Relaxed structures from a DFT study of interstitial H in amorphous InGaZnO4

They can include metastable forms and reference structures, such as a clean host or a free molecule. Learned potentials proposed many of the starting structures, and made any amorphous part.

A periodic cell (Ga24HIn24O96Zn24, charge +1), relaxed in r2SCAN:
169
Lattice="12.9229 0 0 0 12.9229 0 0 0 12.9229" pbc="T T T"
O 9.675 2.942 0.049
O 5.788 0.729 0.135
Ga 11.216 1.959 0.064
O 8.506 8.355 0.084
Ga 12.766 10.767 0.29
Ga 6.966 5.165 0.378
In 3.773 0.464 0.71
O 1.564 4.017 0.656
O 8.811 5.516 0.662
O 11.267 9.865 0.743
O 10.877 0.191 0.888
Ga 9.662 7.121 0.984
O 6.448 10.474 1.02
Ga 3.34 4.202 1.205
O 4.667 8.19 1.298
In 6.759 8.433 1.259
O 3.411 11.113 1.313
O 8.086 12.885 1.404
Ga 0.121 0.7 1.688
O 12.07 2.351 1.701
O 6.878 3.808 1.657
O 0.366 11.779 1.661
Ga 1.746 6.966 1.837
O 2.026 0.908 1.941
Zn 6.599 1.066 1.889
In 9.179 3.853 1.934
In 12.806 4.368 1.951
Ga 5.133 11.06 2.108
O 3.196 5.872 2.186
Ga 9.655 12.884 2.285
O 4.98 12.838 2.515
O 10.349 7.682 2.561
Zn 10.889 9.584 2.633
Zn 2.112 11.816 2.579
O 7.129 7.044 2.687
O 2.211 8.553 2.674
O 3.644 3.31 2.803
O 0.342 6.293 2.82
O 10.931 4.493 2.938
Ga 4.029 8.411 2.975
O 10.284 11.454 3.261
O 9.567 1.504 3.363
O 4.915 9.952 3.531
O 12.69 0.722 3.599
Ga 6.694 3.687 3.563
O 6.523 1.831 3.707
In 2.103 2.192 3.748
Zn 3.824 5.048 3.834
Zn 11.075 6.335 3.774
In 11.432 2.405 3.868
O 0.475 3.458 3.873
O 8.443 4.215 3.881
O 12.266 9.76 4.088
Zn 1.306 9.375 4.185
Ga 6.322 6.677 4.259
O 1.657 11.28 4.308
Zn 5.062 0.627 4.365
O 5.676 4.935 4.36
O 4.578 7.413 4.4
In 12.418 11.88 4.572
Zn 0.964 6.321 4.744
O 7.998 9.826 4.708
O 3.244 0.975 4.849
Zn 8.163 1.338 4.791
Zn 9.22 11.292 4.886
Zn 6.046 10.23 5.061
O 2.715 5.522 5.378
O 10.282 7.59 5.393
O 12.198 5.7 5.454
Zn 9.248 3.982 5.619
O 1.537 8.024 5.578
Ga 8.595 8.356 5.633
O 5.101 12.05 5.624
Zn 11.604 8.945 5.661
O 7.157 7.212 5.798
O 11.036 2.958 5.872
Zn 12.882 3.913 5.908
Zn 3.401 7.384 5.914
O 8.153 12.628 5.909
In 2.755 12.222 5.967
O 7.837 2.74 6.077
O 10.846 11.776 6.06
O 1.746 3.005 6.309
O 0.637 12.786 6.395
Ga 2.862 4.379 6.81
Zn 10.954 6.253 6.824
O 2.517 10.425 6.943
O 5.936 9.886 6.979
Zn 6.483 12.033 6.97
O 4.531 3.759 7.306
Zn 1.25 9.049 7.264
O 12.291 9.596 7.31
O 9.673 4.846 7.408
O 8.687 8.756 7.455
In 9.416 12.501 7.639
In 1.005 1.596 7.724
O 4.119 7.773 7.688
Zn 4.151 9.906 7.678
In 12.359 11.702 7.743
Ga 7.647 2.253 7.781
In 6.609 8.104 7.811
O 2.939 0.61 7.862
O 6.265 1.034 7.981
O 12.806 3.569 8.047
In 10.867 2.87 8.13
O 2.305 5.392 8.273
O 9.257 1.539 8.383
In 4.427 1.976 8.366
O 11.296 7.193 8.427
O 12.034 0.914 8.511
Zn 5.726 4.684 8.525
O 6.88 6.207 8.638
In 10.406 9.128 8.59
O 7.617 11.842 8.688
Ga 8.508 5.225 8.802
O 10.544 11.25 8.847
Ga 2.96 7.021 8.912
O 7.463 3.658 8.975
O 1.424 8.075 9.01
Zn 0.787 4.653 9.277
O 4.158 10.904 9.347
O 0.848 11.711 9.45
Ga 12.672 7.494 9.593
In 2.879 12.531 9.816
Ga 6.46 12.916 9.773
O 6.332 8.742 9.919
O 4.756 3.581 10.035
O 4.734 0.779 10.117
O 1.532 1.475 10.065
O 10.351 3.709 10.075
Zn 8.155 10.67 10.167
O 9.082 8.973 10.274
O 11.91 8.997 10.361
In 12.615 0.413 10.496
O 12.783 5.918 10.525
O 8.895 5.952 10.453
O 3.775 6.523 10.483
Zn 0.43 10.224 10.542
Ga 5.22 10.066 10.571
O 7.343 1.262 10.799
In 8.963 2.446 10.935
O 1.869 4.316 10.958
H 6.937 4.312 10.983
Ga 3.696 4.734 10.958
In 7.669 7.533 11.03
O 6.425 11.426 11.036
O 10.594 1.026 11.278
In 10.702 5.352 11.423
In 5.554 2.201 11.608
O 12.023 11.606 11.672
O 7.025 3.875 11.844
O 4.048 9.311 11.783
In 10.337 9.175 11.947
O 9.044 11.173 11.928
O 2.899 12.294 11.926
In 1.714 2.438 11.974
Ga 0.827 5.437 12.186
Ga 10.369 12.323 12.188
O 1.206 9.907 12.319
O 0.065 1.315 12.492
O 6.337 6.753 12.522
In 4.052 7.223 12.512
O 10.829 7.165 12.456
Ga 2.908 10.539 12.544
O 3.643 2.409 12.717
O 4.264 5.022 12.707
O 12.163 4.651 12.784
Zn 7.255 11.898 12.843
O 1.79 6.863 12.895

A periodic cell (Ga24HIn24O96Zn24, charge +1), relaxed in HSE06:
169
Lattice="12.9229 0 0 0 12.9229 0 0 0 12.9229" pbc="T T T"
O 5.765 0.756 0.132
Ga 11.217 1.944 0.079
O 9.675 2.92 0.086
O 8.501 8.355 0.083
Ga 12.781 10.76 0.268
Ga 6.985 5.157 0.352
In 3.767 0.466 0.698
O 1.551 4.024 0.657
O 8.818 5.522 0.661
O 11.287 9.857 0.716
O 10.888 0.18 0.896
Ga 9.668 7.128 0.971
O 6.446 10.459 1.036
Ga 3.32 4.225 1.209
O 4.681 8.155 1.3
In 6.763 8.425 1.264
O 3.412 11.11 1.306
O 8.094 12.894 1.381
O 0.387 11.777 1.625
Ga 0.114 0.684 1.701
O 12.082 2.338 1.702
O 6.898 3.831 1.65
Ga 1.74 6.962 1.842
O 2.022 0.904 1.942
Zn 6.597 1.053 1.877
In 9.187 3.879 1.932
In 12.806 4.353 1.954
Ga 5.124 11.052 2.106
O 3.187 5.876 2.197
Ga 9.651 12.873 2.281
O 10.378 7.677 2.537
O 4.973 12.83 2.5
Zn 10.893 9.593 2.616
Zn 2.111 11.815 2.573
O 7.158 7.103 2.726
O 2.216 8.544 2.675
O 3.63 3.323 2.795
O 0.349 6.271 2.824
O 10.941 4.476 2.933
Ga 4.033 8.397 2.969
O 10.229 11.419 3.233
O 9.579 1.466 3.382
Ga 6.708 3.685 3.549
O 4.912 9.94 3.522
O 12.645 0.685 3.589
O 6.516 1.833 3.694
In 2.116 2.19 3.721
Zn 3.835 5.053 3.842
Zn 11.102 6.334 3.757
In 11.427 2.384 3.865
O 0.474 3.416 3.868
O 8.459 4.181 3.874
O 12.269 9.788 4.09
Zn 1.306 9.381 4.177
O 5.696 4.941 4.333
Ga 6.327 6.686 4.267
O 1.663 11.29 4.31
Zn 5.046 0.623 4.351
O 4.576 7.404 4.397
In 12.444 11.881 4.615
O 7.991 9.829 4.739
O 3.227 0.979 4.848
Zn 8.155 1.344 4.789
Zn 0.966 6.318 4.76
Zn 9.214 11.298 4.876
Zn 6.035 10.224 5.067
O 2.717 5.51 5.389
O 10.286 7.608 5.392
O 12.2 5.693 5.457
Zn 9.253 3.958 5.629
O 1.535 8.03 5.575
Ga 8.594 8.355 5.638
O 5.097 12.053 5.623
Zn 11.602 8.97 5.661
O 7.156 7.218 5.806
O 11.038 2.943 5.867
Zn 12.863 3.893 5.909
Zn 3.398 7.379 5.914
O 8.157 12.629 5.911
In 2.754 12.23 5.971
O 7.826 2.74 6.078
O 10.852 11.783 6.058
O 1.72 3.01 6.35
O 0.637 12.78 6.415
Ga 2.844 4.375 6.826
Zn 10.943 6.26 6.818
O 2.534 10.436 6.932
O 5.932 9.881 6.992
Zn 6.485 12.046 6.965
O 4.505 3.748 7.326
Zn 1.256 9.067 7.259
O 12.297 9.621 7.309
O 9.675 4.845 7.42
O 8.696 8.745 7.46
In 9.412 12.505 7.624
In 1.001 1.591 7.744
O 4.091 7.776 7.695
Zn 4.148 9.901 7.702
Ga 7.648 2.256 7.783
In 6.63 8.117 7.817
In 12.349 11.712 7.759
O 2.936 0.62 7.874
O 6.266 1.042 7.983
O 12.782 3.554 8.076
In 10.856 2.873 8.152
O 9.266 1.539 8.345
O 2.293 5.399 8.28
In 4.432 1.968 8.366
O 11.308 7.219 8.409
O 12.043 0.907 8.531
Zn 5.718 4.682 8.521
O 6.87 6.214 8.613
In 10.406 9.132 8.59
O 7.623 11.861 8.691
Ga 8.488 5.233 8.792
O 10.526 11.247 8.822
Ga 2.945 7.025 8.919
O 7.448 3.671 8.953
O 1.415 8.082 9.01
Zn 0.778 4.657 9.279
O 4.144 10.892 9.376
O 0.852 11.721 9.449
Ga 12.667 7.506 9.588
Ga 6.474 0.003 9.779
In 2.883 12.535 9.819
O 6.346 8.739 9.928
O 4.742 3.582 10.049
O 4.742 0.777 10.105
O 1.536 1.471 10.074
O 10.328 3.697 10.104
Zn 8.176 10.686 10.164
O 9.089 8.98 10.276
O 8.895 5.966 10.435
O 11.909 9.006 10.357
In 12.627 0.42 10.504
O 12.773 5.931 10.521
O 3.753 6.522 10.492
Zn 0.443 10.221 10.528
Ga 5.235 10.065 10.577
O 7.339 1.292 10.784
In 8.965 2.443 10.997
O 1.853 4.322 10.968
H 6.948 4.284 10.967
Ga 3.68 4.735 10.965
In 7.683 7.541 11.037
O 6.441 11.427 11.034
O 10.588 1.024 11.296
In 10.71 5.364 11.4
In 5.535 2.199 11.597
O 12.039 11.62 11.665
O 7.024 3.865 11.834
O 4.075 9.311 11.799
In 10.342 9.174 11.938
O 9.069 11.17 11.929
O 2.921 12.29 11.921
In 1.705 2.448 11.971
Ga 0.817 5.446 12.191
Ga 10.389 12.319 12.195
O 1.224 9.913 12.299
O 10.807 7.168 12.428
O 0.059 1.337 12.474
O 6.35 6.742 12.514
In 4.058 7.221 12.508
Ga 2.923 10.539 12.537
O 3.622 2.401 12.701
O 4.244 5.028 12.709
O 12.153 4.682 12.791
O 1.788 6.86 12.905
Zn 7.282 11.856 12.854

A periodic cell (Ga24HIn24O96Zn24, net moment 1 μB), relaxed in r2SCAN:
169
Lattice="12.9229 0 0 0 12.9229 0 0 0 12.9229" pbc="T T T"
O 5.826 0.722 0.118
O 8.569 8.296 0.1
O 9.702 2.845 0.22
Ga 7.049 4.997 0.242
Ga 12.777 10.718 0.281
In 3.825 0.433 0.711
O 1.541 4.017 0.665
O 8.866 5.464 0.661
O 11.305 9.792 0.754
O 11.026 0.158 0.981
Ga 9.709 7.066 1.015
O 6.511 10.42 1.02
Ga 3.362 4.15 1.184
O 4.719 8.124 1.311
In 6.817 8.357 1.265
O 3.455 11.072 1.306
O 8.15 12.895 1.393
Ga 0.038 0.603 1.624
O 12.153 2.359 1.729
O 6.93 3.788 1.712
O 0.403 11.684 1.67
Ga 1.779 6.915 1.836
O 2.021 0.828 1.898
Zn 6.647 1.083 1.861
In 9.194 3.841 2
In 12.907 4.317 2.093
Ga 5.184 11.016 2.089
O 3.229 5.819 2.184
Ga 9.721 12.872 2.281
O 5.037 12.797 2.5
O 10.382 7.641 2.596
Zn 10.917 9.542 2.642
Zn 2.137 11.774 2.567
O 2.246 8.503 2.673
O 3.604 3.257 2.792
O 7.229 7.143 2.827
O 0.393 6.253 2.859
O 10.984 4.483 2.951
Ga 4.066 8.376 2.979
O 10.306 11.41 3.26
O 9.598 1.461 3.397
O 4.932 9.926 3.522
O 12.713 0.66 3.576
Ga 6.74 3.658 3.612
O 6.535 1.797 3.699
In 2.087 2.066 3.687
Zn 3.825 4.967 3.838
Zn 11.061 6.293 3.831
In 11.462 2.34 3.891
O 8.48 4.232 3.938
O 0.515 3.385 3.956
O 12.284 9.707 4.112
Zn 1.325 9.329 4.175
Ga 6.337 6.649 4.307
O 1.686 11.233 4.307
Zn 5.08 0.574 4.354
O 5.682 4.91 4.359
O 4.601 7.402 4.427
In 12.439 11.828 4.573
O 8.009 9.755 4.693
O 3.257 0.932 4.845
Zn 8.171 1.257 4.779
Zn 0.972 6.273 4.798
Zn 9.226 11.224 4.856
Zn 6.064 10.166 5.058
O 2.734 5.472 5.391
O 10.31 7.524 5.42
O 12.218 5.642 5.504
O 1.532 7.995 5.592
Ga 8.62 8.294 5.614
O 5.094 11.987 5.616
Zn 9.258 3.916 5.676
Zn 11.622 8.897 5.692
O 11.063 2.887 5.885
O 7.19 7.145 5.862
Zn 3.394 7.341 5.907
O 8.13 12.534 5.868
O 7.811 2.676 6.018
Zn 12.878 3.854 5.983
In 2.774 12.179 5.973
O 10.855 11.71 6.055
O 1.73 2.981 6.403
O 0.644 12.738 6.399
Ga 2.89 4.336 6.837
Zn 10.955 6.179 6.876
O 5.957 9.807 6.974
O 2.54 10.392 6.973
Zn 6.466 11.98 6.971
O 4.552 3.669 7.262
Zn 1.266 9.021 7.288
O 12.305 9.557 7.339
O 9.707 4.763 7.44
O 8.749 8.78 7.423
In 9.392 12.404 7.599
Ga 7.622 2.181 7.729
O 4.032 7.782 7.692
Zn 4.184 9.871 7.692
In 1.019 1.538 7.756
In 12.352 11.667 7.753
O 2.962 0.558 7.864
In 6.735 8.08 7.85
O 6.251 0.948 7.958
H 4.895 6.039 7.951
O 12.752 3.503 8.131
O 9.244 1.447 8.238
In 10.83 2.773 8.163
O 2.266 5.365 8.276
In 4.446 1.945 8.391
O 12.046 0.852 8.532
Zn 5.78 4.739 8.485
O 11.328 7.152 8.458
In 10.42 9.08 8.632
O 7.613 11.772 8.682
O 7.363 3.634 8.809
O 7.077 6.238 8.822
Ga 2.929 6.98 8.934
O 10.535 11.206 8.855
Ga 8.633 5.019 8.975
O 1.412 8.056 9.051
Zn 0.79 4.594 9.296
O 4.207 10.878 9.356
O 0.864 11.673 9.451
Ga 12.682 7.453 9.646
In 2.91 12.484 9.809
Ga 6.471 12.867 9.773
O 6.29 8.679 9.913
O 1.559 1.422 10.048
O 4.727 3.53 10
O 10.066 3.736 10.004
O 4.756 0.748 10.139
Zn 8.272 10.743 10.221
O 9.069 8.979 10.312
O 11.909 8.958 10.403
In 12.637 0.388 10.517
O 9.05 6.05 10.466
O 3.737 6.505 10.509
Zn 0.434 10.192 10.537
O 12.796 5.867 10.576
Ga 5.26 10.037 10.591
O 7.401 1.182 10.757
Ga 3.725 4.704 10.93
O 1.896 4.239 10.957
In 7.635 7.453 10.968
O 6.473 11.381 11.057
In 8.836 2.53 11.214
O 10.687 1.175 11.343
In 10.727 5.349 11.428
In 5.647 2.234 11.585
O 12.039 11.615 11.692
O 7.119 3.735 11.832
O 4.077 9.281 11.799
In 1.812 2.347 11.948
O 2.918 12.274 11.926
In 10.338 9.126 11.984
O 9.138 11.264 11.957
Ga 0.842 5.293 12.2
O 1.228 9.875 12.301
Ga 10.438 12.462 12.257
O 0.151 1.294 12.51
O 6.391 6.683 12.539
In 4.104 7.177 12.518
Ga 2.926 10.514 12.542
O 12.122 4.239 12.564
O 10.958 7.095 12.552
O 4.26 4.994 12.687
O 3.687 2.41 12.771
Ga 11.454 2.331 12.894
O 1.738 6.777 12.905
Zn 7.313 11.878 12.856

A periodic cell (Ga24HIn24O96Zn24, net moment 1 μB), relaxed in HSE06:
169
Lattice="12.9229 0 0 0 12.9229 0 0 0 12.9229" pbc="T T T"
O 5.805 0.702 0.137
O 8.551 8.331 0.092
O 9.674 2.837 0.22
Ga 7.021 4.99 0.235
Ga 12.807 10.716 0.275
O 8.832 5.486 0.638
In 3.815 0.432 0.725
O 1.52 4.009 0.69
O 11.359 9.749 0.732
O 11.027 0.118 1.003
Ga 9.71 7.068 0.96
O 6.497 10.398 1.027
Ga 3.333 4.147 1.219
O 4.729 8.088 1.33
In 6.815 8.357 1.303
O 3.454 11.046 1.319
O 8.148 12.853 1.411
Ga 0.004 0.605 1.616
O 12.119 2.36 1.72
O 6.921 3.808 1.705
O 0.408 11.695 1.656
Ga 1.778 6.897 1.848
O 2.014 0.829 1.899
Zn 6.648 1.035 1.876
In 9.192 3.874 1.966
In 12.895 4.299 2.113
Ga 5.176 11.003 2.095
O 3.21 5.799 2.222
Ga 9.721 12.849 2.289
O 10.393 7.636 2.529
O 5.024 12.778 2.509
Zn 10.93 9.54 2.621
Zn 2.125 11.783 2.561
O 2.261 8.471 2.7
O 3.585 3.237 2.811
O 10.973 4.488 2.937
O 0.382 6.243 2.861
O 7.253 7.181 2.864
Ga 4.08 8.366 2.99
O 10.301 11.382 3.256
O 9.609 1.414 3.418
O 4.953 9.911 3.526
O 12.691 0.649 3.57
Ga 6.738 3.651 3.587
O 6.52 1.793 3.702
In 2.074 2.044 3.687
Zn 11.071 6.301 3.792
In 11.441 2.326 3.885
O 8.484 4.183 3.907
Zn 3.835 4.932 3.859
O 0.497 3.349 3.954
O 12.29 9.719 4.105
Zn 1.316 9.325 4.161
Ga 6.362 6.641 4.326
O 1.678 11.23 4.306
Zn 5.058 0.556 4.354
O 5.698 4.909 4.352
O 4.627 7.401 4.444
In 12.437 11.829 4.575
O 8.026 9.779 4.702
O 3.239 0.905 4.849
Zn 8.175 1.309 4.774
Zn 0.946 6.247 4.8
Zn 9.238 11.247 4.857
Zn 6.085 10.157 5.072
O 2.709 5.433 5.397
O 10.354 7.537 5.365
O 12.213 5.616 5.518
Ga 8.664 8.289 5.533
O 1.513 7.986 5.603
O 5.112 11.962 5.649
Zn 9.263 3.918 5.659
Zn 11.64 8.925 5.695
O 7.264 7.149 5.839
Zn 3.332 7.312 5.817
O 11.031 2.88 5.88
O 8.169 12.58 5.863
O 7.797 2.709 6.036
Zn 12.843 3.817 5.985
In 2.732 12.168 5.968
O 10.87 11.708 6.065
O 1.707 2.936 6.404
O 0.645 12.712 6.411
Ga 2.828 4.303 6.849
Zn 10.957 6.2 6.866
O 2.627 10.329 6.914
Zn 6.513 12.15 6.927
O 5.961 9.681 6.962
Zn 1.28 9.05 7.286
O 12.329 9.583 7.347
O 4.489 3.715 7.358
O 9.661 4.815 7.427
O 8.866 8.775 7.364
In 9.42 12.434 7.587
Ga 7.647 2.207 7.741
O 4.027 7.45 7.697
Zn 4.294 10.08 7.674
In 1.011 1.512 7.769
H 4.811 6.891 7.804
In 12.347 11.681 7.775
O 2.956 0.525 7.878
In 6.949 8.148 7.882
O 6.254 1.005 7.96
O 12.736 3.469 8.125
O 9.26 1.46 8.233
In 10.812 2.804 8.201
O 2.19 5.306 8.294
In 4.417 1.917 8.384
O 12.05 0.836 8.545
O 6.818 6.17 8.542
O 11.345 7.172 8.453
Zn 5.725 4.569 8.646
In 10.473 9.103 8.637
O 7.613 11.807 8.652
Ga 8.45 5.161 8.803
O 7.435 3.603 8.899
O 10.514 11.216 8.854
Ga 2.808 6.868 9.024
O 1.425 8.054 9.041
Zn 0.736 4.527 9.342
O 4.207 10.857 9.412
O 0.883 11.68 9.445
Ga 12.684 7.463 9.65
In 2.915 12.488 9.844
Ga 6.494 12.871 9.789
O 6.348 8.635 9.925
O 4.777 0.731 10.126
O 1.567 1.414 10.071
O 4.695 3.493 10.057
O 10.192 3.7 10.084
Zn 8.355 10.81 10.195
O 8.928 6.055 10.341
O 9.101 9.009 10.294
O 11.938 8.978 10.395
In 12.636 0.406 10.528
O 3.757 6.441 10.51
O 12.801 5.88 10.569
Ga 5.313 10.007 10.598
Zn 0.461 10.216 10.551
O 7.419 1.177 10.782
O 1.868 4.228 10.997
Ga 3.697 4.653 11.013
O 6.522 11.357 11.042
In 7.704 7.528 11.096
In 8.822 2.581 11.191
In 10.699 5.37 11.3
O 10.696 1.179 11.358
In 5.655 2.193 11.612
O 12.063 11.623 11.695
O 7.084 3.722 11.838
O 4.124 9.259 11.81
O 2.957 12.256 11.942
In 1.804 2.334 11.975
In 10.361 9.179 11.966
O 9.187 11.261 11.96
Ga 0.804 5.288 12.23
O 1.263 9.88 12.299
Ga 10.465 12.485 12.267
O 10.861 7.103 12.422
O 0.133 1.316 12.518
In 4.136 7.165 12.523
Ga 2.966 10.496 12.546
O 12.08 4.292 12.568
O 6.387 6.687 12.552
O 4.25 4.997 12.736
O 3.679 2.406 12.774
Ga 11.444 2.393 12.869
O 1.729 6.758 12.921
Zn 7.342 11.831 12.867

A periodic cell (Ga24HIn24O96Zn24, charge -1), relaxed in r2SCAN:
169
Lattice="12.9229 0 0 0 12.9229 0 0 0 12.9229" pbc="T T T"
O 3.681 2.391 0.042
O 1.65 6.826 0.044
O 5.798 0.615 0.131
O 8.546 8.341 0.062
O 9.731 2.882 0.169
Ga 6.988 4.996 0.206
Ga 12.811 10.722 0.183
O 8.822 5.491 0.617
O 1.54 4.067 0.671
O 11.363 9.779 0.712
In 3.786 0.406 0.773
O 11.052 0.151 0.962
Ga 9.679 7.089 0.968
O 6.512 10.419 1.04
Ga 3.36 4.129 1.161
In 6.775 8.345 1.224
O 4.686 8.125 1.337
O 3.449 11.076 1.31
O 8.173 12.891 1.357
Ga 0.049 0.617 1.583
O 0.433 11.697 1.571
O 12.158 2.361 1.687
O 6.923 3.804 1.688
Zn 6.65 1.025 1.862
In 9.197 3.871 1.942
Ga 1.74 6.908 1.883
O 2.01 0.806 1.962
In 12.921 4.312 2.075
Ga 5.176 11 2.102
O 3.222 5.835 2.173
Ga 9.744 12.873 2.252
O 10.384 7.655 2.541
O 5.045 12.778 2.532
Zn 10.943 9.557 2.593
Zn 2.099 11.745 2.564
O 2.222 8.505 2.701
O 3.6 3.292 2.819
O 7.226 7.143 2.784
O 10.99 4.489 2.915
O 0.363 6.25 2.92
Ga 4.04 8.372 3.003
O 10.307 11.4 3.229
O 9.598 1.445 3.385
O 12.67 0.641 3.534
O 4.905 9.924 3.543
Ga 6.747 3.669 3.576
O 6.538 1.807 3.677
In 2.105 2.087 3.694
Zn 3.83 4.996 3.833
Zn 11.112 6.309 3.77
In 11.457 2.339 3.856
O 8.5 4.206 3.9
O 0.505 3.369 3.957
O 12.284 9.717 4.093
Zn 1.321 9.331 4.205
O 5.699 4.917 4.347
Ga 6.336 6.663 4.267
O 1.672 11.237 4.312
Zn 5.087 0.602 4.36
O 4.586 7.383 4.433
O 8.005 9.796 4.635
In 12.439 11.84 4.577
Zn 8.173 1.292 4.764
Zn 0.984 6.26 4.846
Zn 9.223 11.26 4.822
O 3.269 0.954 4.859
Zn 6.07 10.192 5.054
O 2.754 5.471 5.409
O 10.318 7.52 5.362
O 12.222 5.624 5.507
Ga 8.637 8.329 5.533
Zn 9.291 3.903 5.64
O 1.54 7.99 5.612
O 5.108 12.003 5.6
Zn 11.605 8.902 5.662
O 7.199 7.214 5.781
O 8.127 12.564 5.84
O 11.074 2.866 5.864
Zn 3.413 7.332 5.95
O 7.809 2.712 6.012
Zn 12.886 3.834 5.984
O 10.849 11.747 6.036
In 2.796 12.186 5.965
O 1.769 2.999 6.425
O 0.653 12.745 6.393
Zn 10.948 6.179 6.842
Ga 2.885 4.38 6.895
O 2.573 10.38 6.92
O 5.959 9.837 6.971
Zn 6.463 12.038 6.956
O 8.785 8.859 7.333
Zn 1.247 9.073 7.254
O 12.284 9.593 7.295
O 9.737 4.736 7.418
O 4.529 3.782 7.468
In 9.397 12.442 7.56
Ga 7.622 2.226 7.727
O 4.056 7.732 7.728
Zn 4.181 9.797 7.689
O 3.006 0.531 7.834
In 1.052 1.533 7.752
In 6.786 8.123 7.8
In 12.344 11.697 7.759
O 6.26 0.994 7.945
O 12.773 3.509 8.126
O 9.247 1.474 8.223
In 10.851 2.781 8.177
O 2.209 5.474 8.256
O 11.295 7.171 8.42
O 12.064 0.856 8.535
In 4.438 1.934 8.47
Zn 5.809 4.823 8.531
O 7.157 6.23 8.496
In 10.424 9.114 8.588
O 7.631 11.783 8.642
O 10.509 11.234 8.836
O 7.379 3.618 8.891
Ga 8.61 5.063 8.895
Ga 2.87 7.078 8.967
O 1.347 8.191 9.062
Zn 0.797 4.612 9.309
O 4.108 10.704 9.399
O 0.884 11.633 9.415
Ga 12.636 7.459 9.625
In 2.935 12.412 9.769
Ga 6.527 12.834 9.771
O 6.286 8.592 9.889
O 1.593 1.365 9.959
O 10.107 3.742 10.01
H 5.213 5.33 9.977
O 4.811 0.543 10.104
Zn 8.342 10.773 10.185
O 4.149 3.019 10.315
O 9.08 8.984 10.27
O 11.905 8.994 10.364
Zn 0.606 10.044 10.409
In 12.686 0.388 10.526
O 8.957 6.005 10.459
O 12.761 5.894 10.557
Ga 5.287 9.972 10.585
O 3.342 6.629 10.651
O 7.414 1.139 10.807
Ga 3.854 4.788 10.804
O 1.888 4.304 10.944
In 7.662 7.492 11.017
O 6.531 11.297 11.022
In 8.805 2.572 11.181
O 10.722 1.21 11.326
In 10.707 5.363 11.389
In 5.594 2.132 11.635
O 12.04 11.639 11.654
In 2.01 2.371 11.756
O 7.035 3.686 11.834
In 10.356 9.175 11.946
O 4.148 9.294 11.873
O 9.174 11.275 11.936
O 2.906 12.298 11.919
Ga 0.865 5.308 12.194
O 1.277 9.87 12.23
Ga 10.458 12.503 12.231
O 0.25 1.404 12.431
O 6.367 6.702 12.542
O 10.899 7.127 12.484
Ga 2.961 10.537 12.52
O 12.11 4.307 12.574
In 3.984 7.174 12.576
O 4.244 5.003 12.651
Ga 11.517 2.405 12.818
Zn 7.312 11.852 12.837
